Relaxed point defects in Ag8GeS6 (Pna21)

Each is one defect in a periodic cell, named by the atoms that it adds and removes. Nearby atoms may have rearranged, and its site needn't be the most stable one. Unless it was free, the lattice is the bulk crystal's, which may come from another functional.

One interstitial H atom (Ag64Ge8HS48, charge +1), loosely relaxed in r2SCAN:
121
Lattice="0 7.4936 -10.6129 0 -7.4936 -10.6129 -15.1854 0 0" pbc="T T T"
Ag -3.432 -0.178 -20.238
Ag -0.16 -0.24 -19.919
Ag -11.578 -0.911 -19.257
Ag -6.194 -0.858 -19.24
Ag -1.317 -1.888 -17.766
Ag -8.495 -2.046 -17.671
Ge -1.846 1.949 -17.553
S -13.445 -1.203 -17.451
Ge -9.442 1.73 -17.519
S -5.878 -2.444 -17.379
Ag -5.592 1.668 -17.351
Ag -13.188 2.055 -17.348
Ag -4.003 -0.958 -16.956
Ag -11.58 -2.641 -16.878
S -9.415 -0.068 -16.203
S -1.948 0.155 -16.225
S -9.506 3.491 -16.146
Ag -14.403 -2.991 -15.997
Ag -6.596 -0.638 -15.715
Ag -4.189 -3.398 -15.183
Ag -11.783 -0.029 -15.155
Ag -4.236 3.605 -15.193
Ag -14.931 -0.038 -14.861
S -5.815 1.649 -14.857
S -13.379 1.933 -14.832
Ag -7.308 3.624 -14.765
Ag -7.527 -3.934 -14.69
Ag -11.144 2.754 -13.975
Ag -1.457 2.752 -14.001
Ag -0.51 -4.597 -13.89
Ag -8.983 0.754 -13.859
Ag -11.055 -4.679 -13.765
Ag -3.654 0.89 -13.842
S -11.562 -2.036 -13.543
S -0.022 -2.018 -13.368
S -7.531 -1.722 -13.448
S -3.875 -1.681 -13.356
Ag -13.527 -5.82 -12.503
S -2.154 -5.666 -12.39
Ag -14.301 1.691 -12.445
Ag -6.649 1.974 -12.406
Ag -6.731 -5.472 -12.317
Ge -13.315 -1.955 -12.204
Ag -1.956 5.152 -12.154
Ge -13.317 5.471 -12.226
Ge -5.711 5.673 -12.186
Ge -5.725 -1.76 -12.141
S -1.745 1.288 -12.059
S -9.343 2.456 -12.089
Ag -9.646 -1.598 -12.028
Ag -9.567 5.684 -11.991
S -9.316 -5.121 -11.902
H -1.418 -6.572 -11.704
Ag -1.922 -1.662 -11.698
Ag -11.267 1.066 -11.551
Ag -3.662 2.667 -11.498
Ag -11.058 -6.723 -11.382
S -13.296 -3.762 -10.862
S -5.676 -3.588 -10.869
S -13.275 -0.166 -10.873
S -13.38 3.686 -10.895
S -13.273 7.271 -10.882
S -5.862 0.027 -10.805
S -5.68 3.886 -10.842
Ag -3.181 -4.216 -10.698
Ag -8.408 -7.089 -10.384
Ag -8.606 0.655 -10.438
Ag -0.955 3.092 -10.428
Ag -0.515 -3.588 -9.978
Ag -10.985 3.727 -9.878
Ag -10.812 -3.714 -9.724
Ag -3.575 0.137 -9.682
S -1.788 5.444 -9.66
S -9.384 -1.65 -9.529
Ag -0.25 -0.361 -9.487
S -9.393 5.692 -9.49
Ag -7.844 3.749 -9.432
Ag -7.689 -3.471 -9.299
S -2.254 -1.957 -9.2
Ag -13.833 4.634 -8.617
Ag -4.004 4.627 -8.631
Ag -13.417 -2.796 -8.54
Ag -4.667 -3.038 -8.371
Ag -6.377 -0.707 -8.431
S -3.635 -5.536 -8.273
Ag -11.418 -0.855 -8.305
S -0.114 1.913 -8.253
S -11.223 -5.747 -8.234
S -7.642 -5.733 -8.206
S -0.053 -5.522 -8.239
S -11.224 1.749 -8.23
S -3.711 2.076 -8.1
S -7.65 1.706 -8.045
Ag -0.68 -1.872 -7.104
Ag -8.726 -1.958 -7.01
Ge -1.861 1.953 -6.88
Ag -13.236 2.223 -6.88
Ge -9.507 1.78 -6.825
S -13.382 -1.309 -6.6
Ag -5.645 1.958 -6.483
S -6.074 -2.183 -6.439
Ag -4.023 -0.901 -6.259
Ag -11.541 -2.821 -6.124
S -1.851 -3.747 -5.626
S -1.863 0.092 -5.647
S -9.512 0.008 -5.479
S -9.618 3.593 -5.524
S -1.793 3.693 -5.495
Ag -14.184 -3.279 -5.062
Ag -6.412 -0.213 -4.77
S -13.307 2.194 -4.352
Ag -11.816 0.106 -4.238
Ag -14.841 0.211 -4.132
S -5.554 2.016 -3.977
Ag -3.503 0.487 -3.575
Ag -8.917 0.815 -3.192
S -15.097 -1.959 -2.94
S -11.517 -2.048 -2.904
S -3.95 -1.942 -2.916
S -7.514 -1.745 -2.87
S -5.674 0.017 -0.31

One interstitial H atom (Ag64Ge8HS48, charge -1), loosely relaxed in r2SCAN:
121
Lattice="0 7.4936 -10.6129 0 -7.4936 -10.6129 -15.1854 0 0" pbc="T T T"
Ag -3.567 -0.021 -20.113
Ag -15.173 -0.244 -20.037
Ag -11.779 -0.894 -19.234
Ag -6.272 -0.803 -19.004
S -7.705 1.631 -18.724
Ag -0.99 -1.776 -17.7
Ag -8.444 -2.047 -17.633
Ge -9.585 1.605 -17.544
Ge -1.897 1.973 -17.506
S -5.839 -2.651 -17.355
S -13.558 -1.376 -17.341
Ag -13.231 2.037 -17.311
Ag -11.619 -2.826 -17.048
Ag -3.928 -1.1 -17.032
Ag -5.663 1.475 -16.907
S -9.784 -0.2 -16.289
S -1.93 0.154 -16.19
S -9.588 3.421 -16.196
Ag -14.142 -3.242 -15.685
Ag -6.563 -0.894 -15.713
H -6.992 0.853 -15.621
Ag -4.2 -3.783 -15.143
Ag -12.017 -0.014 -15.049
Ag -3.599 4.382 -14.972
Ag -7.387 3.592 -14.946
S -13.412 2.062 -14.794
Ag -7.502 -3.842 -14.722
Ag -15.058 0.192 -14.592
Ag -3.996 0.398 -14.443
S -5.155 2.557 -14.443
Ag -8.395 0.893 -14.271
Ag -11.11 2.65 -13.978
Ag -1.353 2.701 -13.966
Ag -11.019 -4.681 -13.939
Ag -1.379 -4.605 -13.88
S -11.574 -2.047 -13.551
S -11.453 5.395 -13.569
S -15.156 -2.038 -13.467
S -3.991 -1.855 -13.436
S -7.621 -1.773 -13.375
Ag -14.326 -5.758 -12.355
Ag -6.517 -5.447 -12.363
Ag -6.644 2.069 -12.378
Ag -14.346 1.814 -12.254
S -9.273 2.224 -12.26
Ag -3.72 2.839 -12.253
Ge -13.235 5.445 -12.257
Ge -13.329 -2.012 -12.197
S -9.253 -5.067 -12.059
Ge -5.794 -1.772 -12.125
Ag -1.889 5.638 -12.058
Ge -5.743 5.827 -12.115
S -1.729 1.321 -11.957
S -1.765 -6.05 -11.933
Ag -1.997 -1.947 -11.939
Ag -9.737 -1.764 -11.923
Ag -9.562 5.64 -11.937
Ag -11.155 -6.508 -11.672
Ag -11.239 0.918 -11.693
Ag -3.62 -4.656 -11.203
S -13.343 -3.808 -10.872
S -13.242 -0.223 -10.86
S -5.762 0.067 -10.877
S -13.269 3.695 -10.889
S -5.734 -3.538 -10.754
S -5.596 4.008 -10.841
Ag -8.67 0.543 -10.453
Ag -8.613 -6.964 -10.432
Ag -0.914 -4.182 -10.368
Ag -1.514 3.26 -10.439
Ag -10.931 -3.708 -9.78
Ag -3.464 -0.073 -9.732
Ag -0.367 0.069 -9.633
Ag -11.009 3.805 -9.629
Ag -7.855 3.886 -9.55
S -1.87 5.582 -9.534
S -1.84 -1.991 -9.422
S -9.356 -1.731 -9.45
S -9.478 5.78 -9.446
Ag -7.876 -3.719 -9.303
Ag -11.633 -0.94 -8.692
Ag -4.094 4.627 -8.72
Ag -4.068 -2.824 -8.553
Ag -6.26 -0.773 -8.554
Ag -13.923 4.573 -8.641
Ag -13.734 -2.974 -8.532
S -11.334 -5.751 -8.294
S -0.121 -5.544 -8.223
S -11.273 1.69 -8.239
S -7.691 1.724 -8.235
S -3.624 2.023 -8.233
S -0.046 2.113 -8.207
S -3.824 -5.463 -7.994
Ag -0.765 -1.631 -7.12
Ag -8.512 -2.05 -6.965
Ge -9.487 1.709 -6.923
Ge -1.84 1.994 -6.912
S -13.37 -1.261 -6.765
Ag -5.604 1.668 -6.761
S -5.869 -2.372 -6.719
Ag -13.206 1.95 -6.659
Ag -11.453 -2.697 -6.347
Ag -3.953 -0.932 -6.305
S -1.567 -3.723 -5.615
S -9.427 -0.055 -5.567
S -1.904 0.185 -5.61
S -9.609 3.52 -5.617
S -1.834 3.767 -5.552
Ag -14.035 -3.135 -5.16
Ag -6.524 -0.549 -5.048
Ag -11.722 0.043 -4.309
S -5.863 1.786 -4.244
Ag -14.978 0.145 -4.112
S -13.316 2.003 -4.146
Ag -8.84 0.69 -3.188
Ag -3.74 1.283 -2.999
S -15.061 -2.046 -2.91
S -7.517 -1.741 -2.85
S -3.935 -1.284 -2.742
S -13.162 -0.2 -0.373
S -5.88 0.08 -0.128

One interstitial H atom (Ag64Ge8HS48, atomic moments summing to 0.8 μB), loosely relaxed in r2SCAN:
121
Lattice="0 7.4936 -10.6129 0 -7.4936 -10.6129 -15.1854 0 0" pbc="T T T"
Ag -3.579 -0.019 -20.116
Ag -15.059 -0.266 -19.926
Ag -11.769 -0.927 -19.21
Ag -6.388 -0.79 -19.031
S -7.654 1.613 -18.664
Ag -8.617 -2.011 -17.651
Ag -1.006 -1.813 -17.713
Ge -9.553 1.647 -17.499
Ge -1.906 1.983 -17.493
S -5.817 -2.592 -17.425
S -13.537 -1.384 -17.329
Ag -13.217 2.068 -17.341
Ag -3.92 -1.092 -17.059
Ag -11.612 -2.853 -17.017
Ag -5.705 1.487 -16.836
S -9.729 -0.134 -16.204
S -1.929 0.145 -16.197
S -9.569 3.46 -16.169
Ag -14.16 -3.275 -15.713
H -6.927 0.774 -15.654
Ag -6.567 -1.007 -15.627
Ag -4.211 -3.768 -15.179
Ag -11.98 0.026 -14.957
Ag -7.386 3.611 -14.854
S -13.425 2.067 -14.823
Ag -7.508 -3.833 -14.684
Ag -15.037 0.175 -14.632
Ag -3.886 0.377 -14.429
S -5.209 2.447 -14.442
Ag -8.324 0.884 -14.265
Ag -11.036 -4.679 -13.955
Ag -11.151 2.723 -13.955
Ag -1.431 2.71 -13.963
Ag -1.389 -4.612 -13.878
S -11.571 -2.051 -13.536
S -15.156 -2.044 -13.491
S -3.959 -1.879 -13.415
S -7.584 -1.731 -13.352
Ag -6.528 -5.45 -12.383
Ag -14.356 -5.776 -12.342
Ag -14.355 1.806 -12.29
Ag -6.651 2.041 -12.268
S -9.275 2.212 -12.291
Ge -13.24 5.462 -12.272
Ge -13.343 -2.031 -12.204
Ag -3.74 2.866 -12.155
S -9.255 -5.037 -12.061
Ge -5.741 -1.767 -12.097
Ag -1.903 5.639 -12.071
Ge -5.75 5.835 -12.131
S -1.786 -6.076 -11.954
S -1.752 1.359 -11.956
Ag -9.561 5.694 -11.978
Ag -1.95 -1.988 -11.929
Ag -9.735 -1.779 -11.912
Ag -11.158 -6.482 -11.671
Ag -11.242 0.892 -11.746
Ag -3.64 -4.685 -11.221
S -13.337 -3.822 -10.871
S -13.245 -0.23 -10.888
S -5.717 0.065 -10.851
S -13.271 3.712 -10.906
S -5.742 -3.547 -10.755
S -5.609 4.023 -10.847
Ag -8.698 0.547 -10.454
Ag -8.603 -6.929 -10.448
Ag -0.927 -4.225 -10.367
Ag -1.472 3.295 -10.412
Ag -10.937 -3.716 -9.778
Ag -3.424 -0.072 -9.699
Ag -0.373 0.063 -9.673
Ag -11.009 3.809 -9.633
S -9.347 -1.753 -9.452
Ag -7.862 3.903 -9.507
S -1.836 5.638 -9.548
S -9.473 5.801 -9.486
S -1.843 -2.011 -9.427
Ag -7.865 -3.751 -9.296
Ag -11.627 -0.898 -8.735
Ag -4.016 4.607 -8.747
Ag -13.692 -2.933 -8.561
Ag -4.076 -2.835 -8.558
Ag -13.905 4.528 -8.616
Ag -6.257 -0.755 -8.524
S -11.281 -5.775 -8.266
S -0.135 -5.524 -8.21
S -11.263 1.704 -8.229
S -7.681 1.726 -8.245
S -3.625 2.024 -8.248
S -0.051 2.106 -8.221
S -3.856 -5.472 -7.959
Ag -0.732 -1.611 -7.151
Ag -8.511 -2.054 -6.983
Ge -9.472 1.706 -6.925
Ge -1.844 1.992 -6.916
S -13.362 -1.258 -6.773
Ag -5.591 1.735 -6.766
S -5.876 -2.393 -6.703
Ag -13.207 1.9 -6.648
Ag -11.454 -2.696 -6.347
Ag -3.979 -0.904 -6.347
S -1.63 -3.711 -5.597
S -9.423 -0.057 -5.568
S -1.902 0.169 -5.64
S -9.579 3.512 -5.607
S -1.834 3.761 -5.553
Ag -14.082 -3.127 -5.185
Ag -6.551 -0.509 -5.097
Ag -3.75 -3.135 -4.454
Ag -11.741 0.036 -4.364
S -5.862 1.806 -4.26
Ag -14.993 0.131 -4.115
S -13.333 1.992 -4.138
Ag -8.879 0.723 -3.203
S -11.452 -2.083 -2.963
Ag -3.745 1.243 -3.042
S -15.068 -2.056 -2.914
S -7.514 -1.713 -2.868
S -3.936 -1.353 -2.774
S -13.152 -0.195 -0.375
S -5.877 0.09 -0.146
